Relaxed crystal structures

Rb2SnO3 (Cmcm), relaxed in HSE06+D3:
{"group": "Cmcm", "cell": {"a": 10.519, "b": 7.359, "c": 5.708}, "sites": [["Rb", "8g", 0.1609, 0.1424, 0.25], ["Sn", "4c", 0, 0.5875, 0.25], ["O", "4c", 0, 0.8484, 0.25], ["O", "8e", 0.3739, 0, 0]]}

LiGe2N3 (Cmc21), relaxed in HSE06+D3:
{"group": "Cmc2_1", "cell": {"a": 9.451, "b": 5.446, "c": 4.991}, "sites": [["Li", "4a", 0, 0.1585, 0], ["Ge", "8b", 0.163, 0.3321, 0.4946], ["N", "4a", 0, 0.1981, 0.5991], ["N", "8b", 0.1857, 0.3505, 0.1248]]}

Cs2CeO3 (Cmc21), relaxed in HSE06+D3:
{"group": "Cmc2_1", "cell": {"a": 11.391, "b": 7.535, "c": 6.387}, "sites": [["Cs", "8b", 0.1656, 0.1422, 0], ["Ce", "4a", 0, 0.406, 0.473], ["O", "4a", 0, 0.1444, 0.4204], ["O", "8b", 0.1212, 0.4852, 0.7317]]}

InAl2N3 (Cmc21), relaxed in HSE06+D3:
{"group": "Cmc2_1", "cell": {"a": 9.669, "b": 5.56, "c": 5.145}, "sites": [["In", "4a", 0, 0.1783, 0], ["Al", "8b", 0.1715, 0.3364, 0.4949], ["N", "4a", 0, 0.2, 0.5804], ["N", "8b", 0.1846, 0.3512, 0.1297]]}
